Relaxed structures: amorphous SiO2/HfO2 with an oxide layer of 75% Ti and 25% Cs

Each slab has the added oxide between SiO2 below and HfO2 above. Learned potentials melted, quenched and relaxed it. DFT then relaxed only its middle, for up to 12 steps.

A slab (Cs2Hf24O109Si24Ti6), relaxed in r2SCAN:
165
Lattice="10.5 0 0 0 10.5 0 0 0 29" pbc="T T F"
O 4.412 6.795 5.108
O 7.144 5.593 5.209
O 6.762 8.245 5.247
O 9.366 8.758 5.256
O 7.743 0.365 5.441
O 1.712 7.989 5.438
O 1.966 5.513 5.643
Si 6.051 6.814 5.622
O 9.973 4.476 5.69
Si 2.872 6.86 5.828
Si 7.913 9.271 5.836
O 7.751 3.126 5.986
Si 8.308 4.665 6.012
O 5.55 1.588 6.117
Si 0.274 8.526 6.075
Si 7.18 1.645 6.316
Si 0.908 4.649 6.549
O 0.64 10.018 6.567
O 3.124 0.401 6.668
O 1.903 3.441 7.072
Si 4.538 0.977 7.235
O 5.881 6.712 7.234
O 10.245 7.582 7.275
O 8.402 5.485 7.41
O 3.268 7.054 7.406
Si 1.796 0.036 7.538
O 7.734 9.245 7.485
O 4.245 4.676 7.61
O 7.498 1.3 7.894
O 0.429 5.288 7.982
Si 4.544 6.226 7.992
Si 3.195 3.532 8.084
Si 9.655 6.299 8.06
O 5.365 10.351 8.085
O 4.045 2.17 8.193
O 1.057 1.199 8.432
Si 6.973 10.341 8.443
O 2.264 9.379 8.583
O 2.434 3.428 9.506
O 4.401 6.133 9.644
O 9.389 6.62 9.572
Si 1.729 1.961 9.778
Cs 6.443 3.244 9.972
O 7.043 10.2 9.998
Si 2.844 9.811 10.1
O 2.906 0.93 10.2
O 4.347 9.342 10.498
O 9.114 0.937 10.708
O 8.933 8.731 10.882
O 0.751 2.247 11.004
Si 9.502 7.247 11.047
Si 8.23 10.147 11.107
O 1.849 9.365 11.244
O 8.976 3.511 11.342
Si 4.008 5.843 11.276
O 6.429 7.933 11.592
Si 9.774 2.091 11.65
O 2.65 5.026 11.707
O 0.438 7.353 11.758
Si 4.937 8.533 11.78
O 5.268 5.037 11.894
O 8.671 6.186 11.943
O 3.891 7.3 11.954
Si 9.094 4.695 12.482
Si 1.033 8.717 12.469
O 7.584 10.383 12.547
O 0.165 4.611 12.859
O 10.391 9.714 12.937
O 6.089 2.713 12.976
Si 1.793 4.546 13.046
O 9.669 1.763 13.212
O 5.235 9.363 13.193
Ti 6.924 8.058 13.424
Ti 6.066 4.512 13.49
O 7.967 4.461 13.597
Hf 6.043 0.897 13.744
O 2.239 3.114 13.668
O 2.04 8.287 13.664
O 6.376 6.569 13.99
Ti 9.161 0.133 14.12
O 2.055 5.642 14.193
O 8.398 8.681 14.415
O 4.471 1.451 14.803
Si 2.012 7.14 14.809
O 7.505 0.831 14.957
O 4.967 4.525 14.956
Ti 2.955 2.251 15.203
O 10.043 10.359 15.604
O 3.401 7.013 15.691
O 0.684 7.365 15.678
O 2.197 0.923 16.137
Cs 8.893 3.765 16.122
Hf 9.515 8.431 16.181
Ti 4.008 5.393 16.288
O 2.851 3.708 16.463
O 8.181 7.03 16.616
O 5.31 5.728 17.599
O 8.49 9.46 17.708
Hf 1.707 0.088 17.89
O 5.609 1.677 17.885
O 0.44 8.82 17.888
O 0.777 2.053 18.037
O 0.408 5.607 18.03
O 2.849 5.704 17.983
O 2.884 8.791 17.968
O 5.905 8.926 18.114
O 8.362 1.932 18.152
Hf 1.595 3.928 18.185
Hf 6.997 6.952 18.163
Hf 7.077 0.351 18.364
Ti 1.815 7.303 18.529
O 7.911 5.167 18.651
O 3.227 0.472 19.122
O 3.087 3.596 19.413
Hf 4.395 9.005 19.397
Hf 9.751 1.837 19.467
Hf 4.565 2.046 19.46
Hf 4.352 5.458 19.517
Hf 9.545 5.664 19.515
Hf 9.556 9.082 19.471
O 8.406 7.436 19.586
O 0.499 0.176 19.799
O 0.115 3.774 19.871
O 5.613 7.108 19.925
O 3.09 7.257 19.855
O 5.665 0.244 20.003
O 8.399 0.198 19.952
O 5.545 3.83 19.996
O 0.463 7.33 19.952
O 4.48 2.003 21.627
O 9.734 2.002 21.603
O 4.479 5.503 21.626
O 9.733 5.501 21.603
O 4.479 9.002 21.627
O 9.733 9.001 21.603
O 1.762 1.995 21.812
O 7.007 2.005 21.811
O 1.761 5.497 21.81
O 7.006 5.502 21.811
O 1.762 8.998 21.812
O 7.005 9.003 21.813
Hf 0.648 0.247 22.091
Hf 5.892 0.254 22.108
Hf 0.648 3.747 22.088
Hf 5.892 3.752 22.109
Hf 0.647 7.248 22.088
Hf 5.892 7.251 22.108
Hf 3.228 1.996 23.21
Hf 8.484 2.002 23.191
Hf 3.226 5.497 23.208
Hf 8.484 5.501 23.19
Hf 3.228 8.996 23.21
Hf 8.483 9.001 23.191
O 2.079 0.246 23.631
O 4.523 0.25 23.583
O 7.336 0.254 23.626
O 9.775 0.251 23.558
O 2.08 3.747 23.626
O 9.778 3.748 23.559
O 4.523 3.75 23.584
O 7.338 3.753 23.627
O 2.079 7.246 23.626
O 4.523 7.248 23.583
O 7.338 7.251 23.625
O 9.777 7.252 23.558

A slab (Cs2Hf24O109Si24Ti6), relaxed in r2SCAN:
165
Lattice="10.5 0 0 0 10.5 0 0 0 29" pbc="T T F"
O 4.008 6.889 5.242
O 0.987 2.714 5.38
O 1.86 5.415 5.368
O 1.375 8.033 5.426
O 0.278 0.039 5.572
O 5.607 4.732 5.612
O 6.736 7.254 5.627
Si 2.464 6.873 5.838
O 9.162 8.438 5.78
Si 5.41 6.345 5.936
O 5.872 1.86 5.963
Si 0.933 4.253 6.001
O 9.908 4.815 6.107
Si 0.179 8.973 6.079
Si 1.073 1.298 6.231
O 6.916 9.828 6.225
Si 6.163 3.413 6.429
O 7.766 3.491 6.448
Si 7.649 8.38 6.417
O 2.594 0.757 6.453
Si 6.219 0.589 6.96
Si 8.824 4.387 7.247
O 1.383 4.031 7.531
O 5.21 6.527 7.534
O 2.664 7.051 7.458
O 4.829 0.07 7.656
O 0.377 8.959 7.677
O 0.527 1.597 7.761
Si 3.307 0.58 7.908
O 5.564 3.476 7.93
O 8.032 5.595 7.927
O 7.77 8.082 8.028
O 7.292 1.156 8.072
Si 3.836 6.4 8.386
O 3.392 2.081 8.53
Si 0.557 3.048 8.51
O 9.531 3.603 8.488
O 3.46 4.846 8.508
Si 4.21 3.451 8.794
O 2.446 10.055 8.87
Si 8.074 6.829 8.971
Si 1.131 9.15 9.063
Si 7.121 0.778 9.681
O 9.495 6.737 9.724
O 3.949 7.213 9.764
O 1.346 7.698 9.79
O 1.221 3.234 9.96
O 0.128 9.993 10.026
O 5.595 1.018 10.129
O 7.475 9.746 10.143
O 7.031 7.056 10.195
O 4.517 3.365 10.395
O 7.994 1.848 10.525
Si 0.231 6.968 10.722
Si 6.9 8.487 11.023
Si 4.728 1.931 11.142
Si 4.033 7.756 11.327
O 5.355 8.728 11.323
O 3.382 1.067 11.383
Si 0.813 3.819 11.427
O 0.615 5.493 11.356
Si 10.416 9.809 11.612
O 9.947 2.98 11.722
O 2.923 8.945 11.764
Si 8.826 1.832 11.907
O 10.413 8.165 11.854
O 9.202 0.242 12.111
Si 2.74 10.436 12.326
O 1.104 0.148 12.375
O 3.978 6.61 12.379
O 7.681 8.245 12.429
O 5.473 2.238 12.524
O 1.816 3.312 12.579
Cs 6.366 5.209 12.745
O 8.141 2.281 13.287
O 2.953 0.361 13.872
O 6.851 10.43 13.982
Ti 6.332 1.696 14.056
Hf 1.257 2.102 14.117
Cs 1.725 7.027 14.191
Ti 7.719 8.875 14.175
O 10.467 3.601 14.524
O 9.426 9.001 14.851
O 10.091 1.149 15.058
O 5.037 1.541 15.198
Ti 9.056 2.743 15.17
O 6.801 7.664 15.209
O 7.05 3.091 15.257
O 2.489 2.415 15.574
O 4.182 8.869 15.664
Hf 3.632 0.27 15.836
Ti 9.631 10.127 16.33
Ti 5.379 7.715 16.393
O 1.975 5.407 16.539
O 1.815 10.31 16.51
O 7.877 10.295 16.602
O 8.878 3.17 16.906
Hf 2.855 3.713 17.085
O 4.868 6.25 17.22
Hf 6.886 3.273 17.298
O 4.827 3.7 17.356
O 4.745 0.76 17.645
O 10.237 0.876 17.747
O 10.198 8.773 17.802
O 10.172 5.485 17.897
O 5.623 8.667 17.974
Hf 1.449 6.3 18.239
Hf 6.623 10.405 18.233
Hf 1.3 10.031 18.388
O 2.46 2.323 18.467
O 2.426 8.118 18.493
O 7.326 1.813 18.592
O 7.116 4.776 18.583
O 2.874 5.051 18.893
Hf 4.913 5.139 19.073
Hf 9.27 1.48 19.388
Hf 3.997 1.579 19.423
Hf 9.015 5.26 19.385
O 8.103 7.172 19.378
O 8.15 10.016 19.443
Hf 4.138 8.677 19.494
Ti 9.241 8.446 19.566
O 2.869 10.352 19.618
O 9.868 3.351 19.819
O 5.105 3.273 19.936
O 0.109 6.907 19.94
O 5.071 6.923 19.963
O 0.076 10.402 20.008
O 5.375 10.356 19.956
O 4.031 1.602 21.591
O 9.281 1.606 21.579
O 4.031 5.101 21.591
O 9.285 5.107 21.576
O 4.027 8.609 21.591
O 9.281 8.616 21.577
O 1.313 1.607 21.782
O 6.559 1.604 21.785
O 1.313 5.104 21.779
O 6.559 5.107 21.777
O 1.31 8.608 21.784
O 6.557 8.607 21.778
Hf 0.198 3.354 22.062
Hf 5.446 3.354 22.071
Hf 0.2 6.856 22.06
Hf 5.445 6.856 22.072
Hf 0.197 10.358 22.064
Hf 5.442 10.355 22.074
Hf 2.783 1.603 23.177
Hf 8.037 1.604 23.167
Hf 2.782 5.101 23.175
Hf 8.035 5.107 23.161
Hf 2.781 8.605 23.177
Hf 8.034 8.607 23.163
O 4.079 3.351 23.547
O 9.33 3.357 23.532
O 4.08 6.854 23.547
O 9.332 6.859 23.529
O 9.33 10.358 23.54
O 1.635 3.356 23.598
O 6.89 3.359 23.592
O 1.637 6.853 23.593
O 6.891 6.857 23.591
O 1.635 10.356 23.598
O 4.079 10.354 23.552
O 6.889 10.353 23.596

A slab (Cs2Hf24O109Si24Ti6), relaxed in r2SCAN:
165
Lattice="10.5 0 0 0 10.5 0 0 0 29" pbc="T T F"
O 7.545 0.778 5.053
O 10.329 0.141 5.17
O 1.851 8.677 5.281
O 4.796 1.503 5.397
O 2.276 0.732 5.547
O 2.401 5.958 5.499
O 6.737 3.185 5.565
Si 8.825 0.057 5.782
Si 6.364 1.635 5.81
O 4.416 7.71 5.782
O 8.548 8.969 5.777
Si 2.773 7.508 5.935
Si 1.202 10.078 5.875
O 6.147 5.694 5.977
O 2.776 3.269 6.057
Si 3.366 1.736 6.164
O 0.393 4.509 6.513
Si 2.027 4.667 6.467
Si 6.69 4.343 6.678
O 9.346 6.672 6.718
Si 5.548 6.995 6.739
Si 8.456 7.984 7.043
O 8.212 4.478 7.221
O 8.913 0.657 7.314
Si 9.656 5.201 7.329
O 6.854 7.806 7.251
O 6.475 1.238 7.393
O 2.497 7.604 7.534
O 0.888 9.844 7.465
O 3.584 1.217 7.68
O 5.593 3.934 7.82
O 2.55 5.073 7.955
O 4.798 6.534 8.099
O 9.142 8.653 8.347
Si 7.773 1.135 8.376
Si 3.217 6.475 8.445
Si 0.05 9.358 8.767
O 8.314 2.596 8.939
O 10.115 5.268 8.876
Si 3.781 1.071 9.27
Si 5.349 3.598 9.433
O 0.889 8.216 9.452
O 5.043 2.035 9.581
O 7.8 0.259 9.737
O 10.241 0.009 9.828
O 2.337 1.459 9.906
O 2.865 6.732 9.991
O 4.058 4.291 10.125
O 4.207 10.209 10.114
O 6.67 3.974 10.332
Si 8.122 3.219 10.434
O 1.424 4.256 10.447
Si 0.03 5.043 10.399
Cs 6.76 7.672 10.423
Si 1.545 7.446 10.671
Si 9.177 0.602 10.961
O 9.213 4.308 10.985
Si 2.847 4.192 11.237
O 0.369 6.42 11.173
Si 1.813 1.48 11.461
O 8.322 1.987 11.461
O 0.238 1.361 11.713
O 2.007 8.446 11.78
Si 4.29 10.41 11.767
O 5.388 0.987 12.143
O 2.57 2.81 12.062
O 8.825 10.001 12.145
O 2.731 0.329 12.249
O 3.153 5.327 12.347
O 4.379 9.065 12.684
O 6.904 8.479 13.131
O 5.095 3.819 13.249
Ti 2.373 9.046 13.47
Si 7.93 9.682 13.461
Si 4.149 5.059 13.64
Hf 5.857 2.064 13.802
O 5.032 6.411 13.943
O 1.061 7.764 13.984
O 7.191 0.423 14.184
Ti 5.358 8.18 14.204
Cs 10.235 2.778 14.359
O 1.251 10.168 14.47
O 4.389 1.198 14.846
O 8.841 9.224 14.782
O 3.191 4.705 14.893
O 7.229 2.975 14.95
O 3.51 8.544 14.962
Ti 0.175 8.835 15.053
O 6.219 8.789 15.69
Ti 7.446 10.143 16.265
O 8.662 1.231 16.568
Ti 4.333 1.315 16.613
O 0.835 8.274 16.627
O 5.034 3.061 16.72
Hf 3.128 4.302 16.81
O 6.141 0.768 16.872
O 2.62 2.232 16.948
Hf 7.093 2.795 16.912
Hf 2.756 8.349 16.867
O 3.455 6.495 17.125
O 3.48 10.16 17.556
O 7.601 4.599 17.669
O 1.428 4.644 17.76
O 8.083 9.628 17.943
O 0.64 10.417 18.268
Hf 9.195 1.046 18.549
O 4.184 4.559 18.531
Hf 2.058 1.327 18.68
O 7.702 2.236 18.845
O 0.236 2.366 18.906
O 4.405 1.434 18.987
O 2.305 7.982 18.971
Hf 3.735 6.482 19.134
O 4.947 8.037 19.055
O 7.357 6.838 19.3
Ti 7.696 5.091 19.384
Hf 0.845 4.214 19.605
Hf 4.423 9.842 19.587
O 9.711 7.844 19.699
Hf 0.701 9.021 19.733
Hf 7.902 8.672 19.756
O 2.509 2.885 19.936
Hf 4.509 3.212 19.913
O 9.511 4.966 20.083
O 6.005 4.725 20.237
O 6.231 10.159 20.232
O 9.425 10.342 20.227
O 2.493 10.419 20.22
O 2.412 5.475 20.291
O 0.791 3.856 21.871
O 4.292 3.856 21.868
O 7.794 3.858 21.866
O 0.784 9.108 21.864
O 4.293 9.106 21.864
O 7.803 9.108 21.864
O 0.791 1.135 22.058
O 4.292 1.131 22.059
O 7.794 1.135 22.055
O 0.79 6.382 22.06
O 4.291 6.381 22.061
O 7.792 6.384 22.055
Hf 2.539 0.02 22.347
Hf 6.045 0.019 22.345
Hf 9.542 0.016 22.349
Hf 2.539 5.267 22.354
Hf 6.042 5.268 22.35
Hf 9.54 5.265 22.351
Hf 7.794 2.601 23.449
Hf 0.789 7.855 23.448
Hf 4.292 7.854 23.447
Hf 7.794 7.854 23.446
Hf 0.791 2.601 23.453
Hf 4.293 2.603 23.45
O 2.542 3.896 23.826
O 6.044 3.896 23.821
O 9.538 3.893 23.825
O 2.538 9.147 23.815
O 6.044 9.146 23.815
O 9.543 9.145 23.826
O 2.542 1.455 23.874
O 6.043 1.454 23.873
O 9.542 1.45 23.876
O 2.54 6.707 23.875
O 6.042 6.706 23.874
O 9.539 6.702 23.876

A slab (Cs2Hf24O109Si24Ti6), relaxed in r2SCAN:
165
Lattice="10.5 0 0 0 10.5 0 0 0 29" pbc="T T F"
O 3.939 5.173 5.041
O 6.318 6.711 5.018
O 8.316 8.392 5.197
O 9.181 1.003 5.338
O 1.421 1.264 5.272
O 1.202 4.577 5.337
O 3.978 0.631 5.473
O 8.992 4.563 5.535
O 10.44 6.802 5.544
O 5.67 9.144 5.505
O 0.269 9.429 5.473
O 6.534 1.057 5.697
Si 5.37 5.598 5.71
Si 6.825 8.054 5.779
Si 0.126 0.5 5.856
O 6.305 4.277 5.866
Si 2.709 4.539 5.929
Si 9.786 8.22 5.903
Si 10.389 5.257 6.017
Si 5.329 0.082 6.147
Si 2.78 1.459 6.141
O 3.137 3.019 6.226
Si 7.97 1.132 6.42
Si 7.769 4.099 6.525
O 8.038 2.604 7.055
O 4.993 6.322 7.11
O 2.613 5.385 7.313
O 7.034 8.044 7.408
O 0.086 0.824 7.468
O 9.595 8.329 7.518
O 8.042 10.459 7.531
O 2.591 0.856 7.642
O 10.423 5.112 7.652
O 5.168 0.045 7.77
O 7.86 4.992 7.874
Si 8.206 8.943 8.097
Si 3.793 6.082 8.154
Si 1.27 0.757 8.569
Si 9.235 4.966 8.744
O 3.228 7.394 8.89
O 4.409 5.108 9.321
Si 4.97 0.127 9.38
O 1.146 9.858 9.367
O 1.418 1.931 9.693
O 9.418 3.68 9.677
O 9.15 6.26 9.742
O 8.225 9.002 9.693
O 6.366 0.704 9.949
O 3.817 1.099 9.949
O 4.622 9.189 10.09
Si 3.598 7.967 10.364
O 6.656 6.022 10.503
Si 5.151 5.519 10.705
Si 2.534 1.568 10.834
Si 8.174 6.174 11.047
Si 1.187 9.571 10.963
O 2.227 8.331 11.17
O 7.978 2.337 11.326
Si 9.229 3.403 11.301
O 4.291 6.801 11.272
Si 8.597 9.061 11.264
Si 6.966 1.121 11.394
O 10.199 9.294 11.513
O 1.904 0.333 11.699
O 5.179 4.265 11.711
O 3.152 2.654 11.86
O 8.614 4.87 11.892
O 8.276 7.582 11.877
O 7.714 10.254 11.949
O 10.494 2.963 12.081
O 5.676 1.644 12.289
Si 4.669 2.916 12.435
Cs 1.365 4.821 13.434
O 4.476 3.256 14.007
Cs 3.216 8.888 15.507
Ti 4.964 3.037 15.733
O 5.983 4.774 15.814
O 3.616 1.587 16.044
O 6.476 2.12 16.067
O 2.158 6.111 16.249
O 1.487 3.396 16.747
O 7.417 7.538 16.677
Ti 6.292 6.007 16.988
O 8.621 0.1 17.169
O 1.195 0.288 17.184
Ti 2.272 1.798 17.189
O 4.076 3.798 17.277
O 4.816 6.914 17.297
Ti 7.678 1.782 17.392
O 8.735 3.196 17.381
Ti 2.352 4.92 17.377
O 5.932 10.255 17.394
Ti 7.357 9.124 17.52
Hf 10.322 0.024 18.632
O 3.571 1.667 18.83
O 0.902 5.287 18.846
O 0.909 2.024 18.931
O 6.299 1.992 18.901
O 6.122 5.263 18.85
O 8.811 8.791 18.913
O 8.848 5.402 19.001
O 0.817 8.637 18.957
O 3.653 8.867 18.985
Hf 9.847 3.523 19.125
O 3.504 5.335 19.088
O 6.256 8.597 19.112
Hf 4.836 0.004 19.154
O 8.956 1.559 19.196
Hf 4.704 3.535 19.257
Hf 9.967 7.049 19.391
Hf 4.649 7.093 19.35
Hf 7.359 5.293 20.528
Hf 2.13 8.885 20.502
Hf 2.075 1.748 20.558
Hf 7.483 1.704 20.631
Hf 2.05 5.258 20.587
O 0.696 0.06 20.744
O 3.215 3.473 20.667
O 8.459 3.543 20.654
Hf 7.508 8.826 20.682
O 3.249 0.079 20.757
O 3.132 7.096 20.767
O 8.511 7.059 20.842
O 5.918 0.092 20.862
O 0.644 3.607 20.973
O 5.908 3.624 20.963
O 0.629 6.934 20.995
O 5.9 6.915 20.996
O 8.435 10.489 21.053
O 1.76 1.779 22.652
O 7.01 1.779 22.654
O 1.76 5.288 22.65
O 7.01 5.284 22.654
O 1.762 8.786 22.651
O 7.011 8.785 22.654
O 4.483 1.789 22.848
O 9.732 1.79 22.848
O 4.483 5.288 22.849
O 9.731 5.288 22.846
O 4.483 8.787 22.847
O 9.734 8.787 22.847
Hf 0.348 0.038 23.135
Hf 5.598 0.038 23.137
Hf 0.346 3.54 23.137
Hf 5.597 3.539 23.14
Hf 0.348 7.038 23.135
Hf 5.598 7.039 23.137
Hf 3.012 1.785 24.236
Hf 8.263 1.786 24.238
Hf 3.011 5.287 24.236
Hf 8.263 5.287 24.238
Hf 3.012 8.787 24.236
Hf 8.264 8.786 24.238
O 1.719 0.038 24.608
O 6.97 0.039 24.61
O 1.72 3.539 24.606
O 6.97 3.537 24.612
O 1.719 7.039 24.608
O 6.97 7.041 24.61
O 4.16 0.037 24.661
O 9.411 0.037 24.66
O 4.16 3.537 24.664
O 9.411 3.539 24.664
O 4.16 7.037 24.662
O 9.412 7.036 24.662

A slab (Cs2Hf24O109Si24Ti6), relaxed in r2SCAN:
165
Lattice="10.5 0 0 0 10.5 0 0 0 29" pbc="T T F"
O 1.486 5.811 5.166
O 2.027 2.975 5.422
O 1.448 0.438 5.46
O 0.643 8.482 5.522
O 9.312 0.175 5.841
O 3.98 1.221 5.837
O 10.128 4.132 5.919
Si 1.259 4.335 5.879
O 6.756 0.891 6.003
Si 1.515 7.2 6.075
O 5.111 9.277 6.083
Si 0.287 9.986 6.082
Si 2.407 1.551 6.156
O 3.102 7.544 6.289
Si 5.26 0.381 6.408
Si 8.188 0.898 6.815
Si 4.492 8.036 6.967
O 8.543 2.497 7.141
O 7.865 5.227 7.096
Si 9.067 4.085 7.174
O 5.612 6.841 7.162
O 1.867 4.511 7.382
O 0.76 6.857 7.481
O 0.387 9.993 7.705
O 2.063 1.444 7.786
O 5.217 0.581 8.008
Si 6.961 6.324 7.961
O 8.077 10.421 8.16
Si 0.943 5.465 8.302
O 10.018 4.666 8.425
O 7.754 7.709 8.394
O 4.125 8.691 8.424
Si 0.948 0.635 8.706
O 10.232 1.69 9.121
Si 7.747 9.153 9.098
Si 4.861 9.972 9.117
O 6.802 5.398 9.345
Cs 3.813 3.285 9.693
O 1.789 5.862 9.659
O 6.294 9.449 9.736
O 1.618 0.251 10.036
O 8.856 8.836 10.2
O 3.976 10.468 10.313
O 8.558 3.478 10.509
Si 9.72 2.224 10.6
Si 7.601 4.863 10.721
O 2.579 8.363 10.721
Si 1.759 6.987 10.926
O 0.169 7.167 11.033
Si 2.462 9.967 11.192
O 0.561 2.88 11.257
O 8.281 6.284 11.28
Si 9.191 7.671 11.299
O 9.325 0.842 11.433
O 6.402 4.377 11.719
O 0.976 9.744 12.089
O 2.372 6.387 12.291
O 3.152 0.279 12.47
O 4.511 2.687 12.489
Si 9.993 10.17 12.456
O 9.125 8.697 12.587
Si 0.664 3.17 12.867
Si 5.847 3.503 13.015
O 0.651 4.738 13.126
Cs 6.239 9.845 13.062
Si 3.439 1.645 13.268
O 1.99 2.404 13.417
O 9.72 2.724 13.408
O 7.032 2.45 13.455
Si 1.693 5.838 13.685
O 9.862 0.257 13.947
O 5.437 4.504 14.233
Si 8.381 3.011 14.267
O 8.098 4.586 14.337
O 4.323 1.212 14.537
O 2.817 5.019 14.485
O 0.812 6.939 14.495
O 5.783 7.383 14.697
Ti 6.903 5.896 15.044
O 8.645 2.188 15.658
Ti 4.089 4.562 15.745
Ti 9.673 0.294 15.765
Hf 10.101 7.768 15.836
O 8.647 9.377 15.835
O 8.389 6.622 15.933
O 3.586 9.323 15.856
O 3.329 2.984 16.129
Ti 4.649 7.896 16.093
O 0.654 9.627 16.099
Ti 5.081 1.322 16.232
O 3.596 6.389 16.331
O 6.346 0.084 16.419
O 6.078 2.767 16.494
O 6.179 5.451 16.58
O 0.629 7.258 17.409
Hf 2.294 9.866 17.391
O 5.891 8.207 17.467
O 1.299 1.194 17.6
O 9.03 0.764 17.66
Hf 7.822 2.648 17.685
O 9.042 4.408 17.658
O 3.903 0.886 17.765
O 1.333 4.405 17.801
O 3.842 4.546 17.891
Hf 7.725 6.005 18.005
Hf 7.454 9.754 17.99
Hf 2.554 2.754 18.11
Hf 2.372 6.171 18.14
O 8.593 7.975 18.066
O 3.209 8.113 18.1
O 6.584 1.313 18.733
O 6.849 4.071 18.753
O 0.94 9.554 18.998
Hf 10.397 0.925 19.276
Hf 10.364 4.385 19.275
O 6.165 6.406 19.314
Hf 10.219 7.916 19.314
Hf 4.874 8.041 19.308
Hf 5.124 4.622 19.405
Ti 4.995 0.756 19.492
O 6.169 9.611 19.55
O 9.042 2.607 19.608
O 1.101 2.666 19.621
O 0.975 6.223 19.637
O 4.01 2.637 19.711
O 8.951 6.072 19.733
O 3.689 6.22 19.799
O 3.746 9.843 19.838
O 8.999 9.782 19.794
O 4.903 0.945 21.439
O 10.149 0.954 21.427
O 4.907 4.447 21.436
O 10.151 4.451 21.43
O 4.907 7.939 21.442
O 10.154 7.948 21.431
O 2.376 0.94 21.622
O 7.622 0.955 21.63
O 2.376 4.439 21.624
O 7.624 4.456 21.635
O 2.38 7.938 21.629
O 7.625 7.951 21.634
Hf 3.492 2.691 21.916
Hf 8.738 2.704 21.915
Hf 3.494 6.188 21.919
Hf 8.74 6.203 21.919
Hf 3.493 9.691 21.921
Hf 8.737 9.703 21.913
Hf 0.902 0.942 23.01
Hf 6.154 0.949 23.024
Hf 0.904 4.44 23.014
Hf 6.153 4.449 23.026
Hf 0.905 7.94 23.015
Hf 6.155 7.947 23.028
O 2.052 2.688 23.437
O 4.86 2.699 23.393
O 7.303 2.701 23.446
O 10.11 2.699 23.387
O 2.049 6.187 23.438
O 4.857 6.191 23.401
O 10.108 6.198 23.392
O 2.047 9.69 23.438
O 4.856 9.697 23.4
O 7.299 9.701 23.443
O 10.107 9.703 23.385
O 7.302 6.203 23.452
